Relaxed point defects in KNaBiS2 (P-1)

Each is one defect in a periodic cell, named by the atoms that it adds and removes. Nearby atoms may have rearranged, and its site needn't be the most stable one. Unless it was free, the lattice is the bulk crystal's, which may come from another functional.

One Bi vacancy (Bi11K12Na12S24, net moment 1 μB), relaxed in r2SCAN+rVV10:
59
Lattice="-2.5624 4.764 10.2955 10.0738 6.9995 0.4178 1.0166 4.742 -19.948" pbc="T T T"
S 2.032 5.308 -18.289
S 5.365 9.189 -16.185
S 8.546 12.622 -15.078
Bi 2.385 6.759 -14.887
Bi 5.357 7.412 -14.384
K 6.922 10.453 -13.614
S 2.181 4.649 -13.542
S 1.465 8.323 -13.046
Na 9.862 13.071 -12.638
Na 10.377 9.938 -11.616
K 3.471 6.044 -11.144
S 8.212 11.652 -10.979
K 5.56 13.245 -10.586
Bi 5.183 9.031 -10.111
S 1.875 3.775 -9.697
S 3.663 10.9 -9.365
Bi 7.874 10.012 -9.082
K -0.244 6.04 -8.886
S 4.645 7.275 -8.369
S 6.92 14.144 -7.876
Na 2.923 5.032 -7.404
Na 2.467 9.001 -7.421
Na 4.718 12.359 -7.119
S 1.151 6.703 -6.165
S 1.815 2.973 -5.871
K 6.271 8.271 -5.802
K 8.399 15.191 -5.35
S 3.96 10.351 -5.348
Bi 7.95 11.299 -4.712
Bi 0.921 4.722 -4.368
S 5.077 6.203 -3.924
K 2.511 8.107 -3.731
S 6.81 13.149 -3.527
S 7.573 9.421 -3.101
Na 3.983 4.46 -2.223
S 1.607 3.295 -2.056
Na 5.534 11.142 -2.091
Na 5.955 7.619 -1.533
S 3.703 9.218 -1.019
K 8.821 10.671 -0.531
Bi 0.601 6.513 -0.256
S 4.759 5.591 0.156
S 6.475 12.764 0.265
Bi 9.337 6.709 0.506
Bi 3.252 7.489 0.803
S 7.418 8.321 0.865
K 2.73 3.202 1.079
S 0.249 4.918 1.675
K 5.005 10.462 1.658
Na -1.92 6.463 2.231
Na 6.345 6.319 2.535
Na 8.71 9.606 2.996
S 6.597 11.52 4.088
K 1.531 5.661 4.519
Bi 3.148 8.976 4.987
Bi 6.009 9.719 5.733
K -2.174 5.716 6.36
S 3.144 7.254 6.82
Na 1.051 5.979 8.249
